Relaxed structures from a DFT study of BOC(CH3)(CHC(CH3)(O)) adsorbed on Ru(0001)

They can include metastable forms and reference structures, such as a clean host or a free molecule. Learned potentials proposed many of the starting structures, and made any amorphous part.

A slab (BC5H7O2Ru64), relaxed in rev-vdW-DF2 with the first 32 atoms held:
79
Lattice="10.8425 0 0 -5.4212 9.3898 0 0 0 25" pbc="T T F"
Ru 0 1.565 6
Ru 2.711 1.565 6
Ru 5.421 1.565 6
Ru 8.132 1.565 6
Ru -1.355 3.912 6
Ru 1.355 3.912 6
Ru 4.066 3.912 6
Ru 6.777 3.912 6
Ru -2.711 6.26 6
Ru 0 6.26 6
Ru 2.711 6.26 6
Ru 5.421 6.26 6
Ru -4.066 8.607 6
Ru -1.355 8.607 6
Ru 1.355 8.607 6
Ru 4.066 8.607 6
Ru 1.355 0.783 8.138
Ru 4.066 0.783 8.138
Ru 6.777 0.783 8.138
Ru 9.487 0.783 8.138
Ru 0 3.13 8.138
Ru 2.711 3.13 8.138
Ru 5.421 3.13 8.138
Ru 8.132 3.13 8.138
Ru -1.355 5.477 8.138
Ru 1.355 5.477 8.138
Ru 4.066 5.477 8.138
Ru 6.777 5.477 8.138
Ru -2.711 7.825 8.138
Ru 0 7.825 8.138
Ru 2.711 7.825 8.138
Ru 5.421 7.825 8.138
Ru 5.417 6.248 10.247
Ru -4.053 8.614 10.236
Ru 0.011 1.552 10.28
Ru 2.718 1.568 10.281
Ru 5.424 1.575 10.266
Ru 8.145 1.558 10.268
Ru -1.352 3.914 10.271
Ru 1.363 3.912 10.275
Ru 4.07 3.904 10.278
Ru 6.782 3.899 10.267
Ru -2.703 6.254 10.262
Ru 0.01 6.253 10.275
Ru 2.719 6.263 10.274
Ru -1.343 8.6 10.254
Ru 1.364 8.605 10.257
Ru 4.077 8.6 10.26
Ru 4.062 0.72 12.343
Ru 1.357 0.791 12.327
Ru 0 3.123 12.331
Ru 2.699 3.147 12.328
Ru 8.149 3.144 12.326
Ru 5.431 3.179 12.325
Ru -1.368 5.464 12.324
Ru 1.353 5.452 12.332
Ru 4.074 5.454 12.335
Ru 6.762 5.472 12.325
Ru -2.76 7.796 12.303
Ru -0.049 7.85 12.347
Ru 6.801 0.812 12.4
Ru 9.516 0.836 12.36
Ru 2.645 7.819 12.434
Ru 5.484 7.795 12.366
B 4.211 8.322 13.845
O -0.613 9.022 14.129
C 5.752 0.515 14.531
C 7.131 0.203 14.566
C 2.339 8.244 14.569
H 4.288 2.061 14.939
H 7.746 0.966 15.054
H 0.651 6.995 15.11
O 3.724 8.452 15.093
C 5.235 1.675 15.345
H 2.247 6.216 15.309
H 5.971 2.489 15.395
C 1.695 7.162 15.408
H 5.045 1.316 16.372
H 1.715 7.469 16.47

A slab (BC5H7O2Ru64), relaxed in rev-vdW-DF2 with the first 32 atoms held:
79
Lattice="10.8425 0 0 -5.4212 9.3898 0 0 0 25" pbc="T T F"
Ru 0 1.565 6
Ru 2.711 1.565 6
Ru 5.421 1.565 6
Ru 8.132 1.565 6
Ru -1.355 3.912 6
Ru 1.355 3.912 6
Ru 4.066 3.912 6
Ru 6.777 3.912 6
Ru -2.711 6.26 6
Ru 0 6.26 6
Ru 2.711 6.26 6
Ru 5.421 6.26 6
Ru -4.066 8.607 6
Ru -1.355 8.607 6
Ru 1.355 8.607 6
Ru 4.066 8.607 6
Ru 1.355 0.783 8.138
Ru 4.066 0.783 8.138
Ru 6.777 0.783 8.138
Ru 9.487 0.783 8.138
Ru 0 3.13 8.138
Ru 2.711 3.13 8.138
Ru 5.421 3.13 8.138
Ru 8.132 3.13 8.138
Ru -1.355 5.477 8.138
Ru 1.355 5.477 8.138
Ru 4.066 5.477 8.138
Ru 6.777 5.477 8.138
Ru -2.711 7.825 8.138
Ru 0 7.825 8.138
Ru 2.711 7.825 8.138
Ru 5.421 7.825 8.138
Ru -1.335 8.606 10.236
Ru 0.026 1.554 10.286
Ru 2.697 1.564 10.264
Ru 5.449 1.573 10.273
Ru 8.143 1.565 10.279
Ru -1.346 3.897 10.28
Ru 1.357 3.902 10.266
Ru 4.074 3.906 10.271
Ru 6.782 3.917 10.276
Ru -2.692 6.239 10.258
Ru -0.007 6.264 10.262
Ru 2.714 6.261 10.264
Ru 5.428 6.255 10.252
Ru -4.062 8.61 10.265
Ru 1.355 8.601 10.266
Ru 4.066 8.621 10.261
Ru 6.814 0.791 12.332
Ru 9.482 0.793 12.326
Ru 4.088 0.898 12.309
Ru 0.009 3.135 12.34
Ru 5.439 3.139 12.324
Ru 8.133 3.126 12.33
Ru 2.699 3.159 12.328
Ru -1.321 5.424 12.332
Ru 4.028 5.448 12.308
Ru 1.331 5.495 12.331
Ru 2.68 7.828 12.324
Ru 5.404 7.76 12.318
Ru 6.734 5.51 12.386
Ru -2.749 7.771 12.39
Ru 0.07 7.811 12.409
Ru 1.374 0.761 12.536
B -1.35 8.642 13.671
O 6.134 6.821 14.055
C -3.596 7.638 14.382
O 3.738 0.332 14.528
C -4.023 9.062 14.541
C 2.353 0.714 14.616
H -4.996 9.242 15.016
H 2.813 2.769 15.09
H -2.498 6.002 15.267
C 2.201 1.934 15.47
H 1.152 2.255 15.498
C -2.855 7.004 15.549
H -1.992 7.597 15.878
H -3.554 6.899 16.398
H 2.539 1.71 16.497

A slab (BC5H7O2Ru64), relaxed in rev-vdW-DF2 with the first 32 atoms held:
79
Lattice="10.8425 0 0 -5.4212 9.3898 0 0 0 25" pbc="T T F"
Ru 0 1.565 6
Ru 2.711 1.565 6
Ru 5.421 1.565 6
Ru 8.132 1.565 6
Ru -1.355 3.912 6
Ru 1.355 3.912 6
Ru 4.066 3.912 6
Ru 6.777 3.912 6
Ru -2.711 6.26 6
Ru 0 6.26 6
Ru 2.711 6.26 6
Ru 5.421 6.26 6
Ru -4.066 8.607 6
Ru -1.355 8.607 6
Ru 1.355 8.607 6
Ru 4.066 8.607 6
Ru 1.355 0.783 8.138
Ru 4.066 0.783 8.138
Ru 6.777 0.783 8.138
Ru 9.487 0.783 8.138
Ru 0 3.13 8.138
Ru 2.711 3.13 8.138
Ru 5.421 3.13 8.138
Ru 8.132 3.13 8.138
Ru -1.355 5.477 8.138
Ru 1.355 5.477 8.138
Ru 4.066 5.477 8.138
Ru 6.777 5.477 8.138
Ru -2.711 7.825 8.138
Ru 0 7.825 8.138
Ru 2.711 7.825 8.138
Ru 5.421 7.825 8.138
Ru 1.375 8.608 10.234
Ru 0.003 1.556 10.281
Ru 2.728 1.563 10.271
Ru 5.414 1.558 10.279
Ru 8.146 1.565 10.266
Ru -1.34 3.912 10.252
Ru 1.356 3.913 10.276
Ru 4.071 3.907 10.268
Ru 6.78 3.908 10.275
Ru 0.006 6.246 10.263
Ru -2.707 6.251 10.267
Ru 2.705 6.258 10.275
Ru 5.43 6.255 10.265
Ru -4.061 8.608 10.265
Ru -1.358 8.609 10.255
Ru 4.082 8.598 10.276
Ru 1.332 0.813 12.323
Ru 6.812 0.818 12.31
Ru 9.495 0.782 12.32
Ru -0.004 3.121 12.333
Ru 5.418 3.143 12.335
Ru 8.149 3.143 12.327
Ru 2.711 3.163 12.331
Ru 6.765 5.436 12.327
Ru 4.056 5.475 12.337
Ru -2.739 7.81 12.337
Ru 2.742 7.82 12.323
Ru 5.407 7.822 12.323
Ru 0.054 7.896 12.344
Ru 4.078 0.75 12.444
Ru -1.388 5.434 12.381
Ru 1.383 5.453 12.407
B -0.125 6.348 13.822
O -2.869 7.986 14.363
C 0.099 8.297 14.457
C -0.933 9.371 14.598
H 7.156 0.328 14.739
C -2.332 9.139 14.684
H 1.231 0.848 14.84
H 2.229 7.994 14.83
O -0.233 6.963 15.033
H 4.831 0.882 15.122
C 1.42 8.708 15.073
C 2.183 0.716 15.394
H 2.648 1.697 15.551
H 1.322 8.737 16.175
H 1.911 0.272 16.368

A slab (BC5H7O2Ru64), relaxed in rev-vdW-DF2 with the first 32 atoms held:
79
Lattice="10.8425 0 0 -5.4212 9.3898 0 0 0 25" pbc="T T F"
Ru 0 1.565 6
Ru 2.711 1.565 6
Ru 5.421 1.565 6
Ru 8.132 1.565 6
Ru -1.355 3.912 6
Ru 1.355 3.912 6
Ru 4.066 3.912 6
Ru 6.777 3.912 6
Ru -2.711 6.26 6
Ru 0 6.26 6
Ru 2.711 6.26 6
Ru 5.421 6.26 6
Ru -4.066 8.607 6
Ru -1.355 8.607 6
Ru 1.355 8.607 6
Ru 4.066 8.607 6
Ru 1.355 0.783 8.138
Ru 4.066 0.783 8.138
Ru 6.777 0.783 8.138
Ru 9.487 0.783 8.138
Ru 0 3.13 8.138
Ru 2.711 3.13 8.138
Ru 5.421 3.13 8.138
Ru 8.132 3.13 8.138
Ru -1.355 5.477 8.138
Ru 1.355 5.477 8.138
Ru 4.066 5.477 8.138
Ru 6.777 5.477 8.138
Ru -2.711 7.825 8.138
Ru 0 7.825 8.138
Ru 2.711 7.825 8.138
Ru 5.421 7.825 8.138
Ru 5.405 1.561 10.247
Ru 8.167 1.564 10.236
Ru 4.059 3.91 10.247
Ru 0.014 1.565 10.279
Ru 2.723 1.559 10.255
Ru -1.349 3.911 10.265
Ru 1.356 3.902 10.285
Ru 6.777 3.912 10.271
Ru 0.017 6.249 10.265
Ru -2.705 6.254 10.278
Ru 2.713 6.269 10.271
Ru 5.423 6.255 10.268
Ru -4.059 8.606 10.266
Ru -1.36 8.626 10.276
Ru 1.364 8.588 10.275
Ru 4.062 8.606 10.272
Ru 1.371 0.774 12.332
Ru 9.559 0.765 12.328
Ru 6.851 0.879 12.314
Ru 0.01 3.129 12.331
Ru 2.687 3.127 12.321
Ru -1.348 5.471 12.325
Ru 1.366 5.452 12.336
Ru 4.048 5.507 12.328
Ru 6.777 5.509 12.326
Ru -0.081 7.744 12.334
Ru -2.733 7.809 12.335
Ru 5.405 7.815 12.338
Ru 5.408 3.135 12.361
Ru 8.133 3.097 12.363
Ru 2.717 7.812 12.437
Ru 4.113 0.749 12.487
B 1.242 8.678 13.734
O 7.229 2.102 14.083
C 6.035 2.726 14.403
C 4.844 1.901 14.519
C 4.72 0.455 14.573
O 0.508 9.067 14.823
H 3.988 2.437 14.942
H 6.948 4.598 14.966
H -2.004 8.24 15.196
C 6.184 3.897 15.342
H 2.702 0.478 15.355
H 5.235 4.44 15.455
C -1.791 9.288 15.459
H 6.511 3.536 16.334
H -1.46 9.316 16.513

A slab (BC5H7O2Ru64), relaxed in rev-vdW-DF2 with the first 32 atoms held:
79
Lattice="10.8425 0 0 -5.4212 9.3898 0 0 0 25" pbc="T T F"
Ru 0 1.565 6
Ru 2.711 1.565 6
Ru 5.421 1.565 6
Ru 8.132 1.565 6
Ru -1.355 3.912 6
Ru 1.355 3.912 6
Ru 4.066 3.912 6
Ru 6.777 3.912 6
Ru -2.711 6.26 6
Ru 0 6.26 6
Ru 2.711 6.26 6
Ru 5.421 6.26 6
Ru -4.066 8.607 6
Ru -1.355 8.607 6
Ru 1.355 8.607 6
Ru 4.066 8.607 6
Ru 1.355 0.783 8.138
Ru 4.066 0.783 8.138
Ru 6.777 0.783 8.138
Ru 9.487 0.783 8.138
Ru 0 3.13 8.138
Ru 2.711 3.13 8.138
Ru 5.421 3.13 8.138
Ru 8.132 3.13 8.138
Ru -1.355 5.477 8.138
Ru 1.355 5.477 8.138
Ru 4.066 5.477 8.138
Ru 6.777 5.477 8.138
Ru -2.711 7.825 8.138
Ru 0 7.825 8.138
Ru 2.711 7.825 8.138
Ru 5.421 7.825 8.138
Ru 0.009 1.547 10.264
Ru 2.703 1.562 10.269
Ru 5.425 1.566 10.27
Ru 8.131 1.563 10.258
Ru -1.368 3.921 10.263
Ru 1.384 3.919 10.264
Ru 4.079 3.906 10.272
Ru 6.787 3.905 10.257
Ru 5.424 6.247 10.277
Ru -2.707 6.256 10.267
Ru 0.001 6.259 10.271
Ru 2.711 6.252 10.268
Ru -4.068 8.608 10.273
Ru -1.347 8.606 10.272
Ru 1.36 8.601 10.267
Ru 4.096 8.589 10.255
Ru 4.047 0.795 12.334
Ru 6.774 0.767 12.327
Ru 2.756 3.137 12.337
Ru 5.422 3.097 12.327
Ru 0.036 3.204 12.296
Ru 1.386 5.498 12.324
Ru 4.034 5.472 12.321
Ru 0.025 7.846 12.322
Ru 2.718 7.822 12.327
Ru 5.405 7.806 12.329
Ru -2.709 7.883 12.334
Ru 9.401 0.71 12.357
Ru 1.383 0.782 12.423
Ru 8.197 3.097 12.397
Ru -1.354 5.488 12.408
Ru 6.774 5.458 12.357
B -0.129 1.575 13.712
C -1.83 3.297 14.405
O 7 5.458 14.384
O -0.43 2.683 14.495
C -1.543 4.762 14.525
C -2.566 5.748 14.59
H -2.789 7.919 14.658
H -0.6 5.018 15.024
C -2.307 7.088 15.227
H -1.238 7.307 15.343
H 8.064 1.602 15.358
C 8.171 2.686 15.503
H 7.173 3.144 15.498
H -2.801 7.1 16.215
H 8.642 2.872 16.487
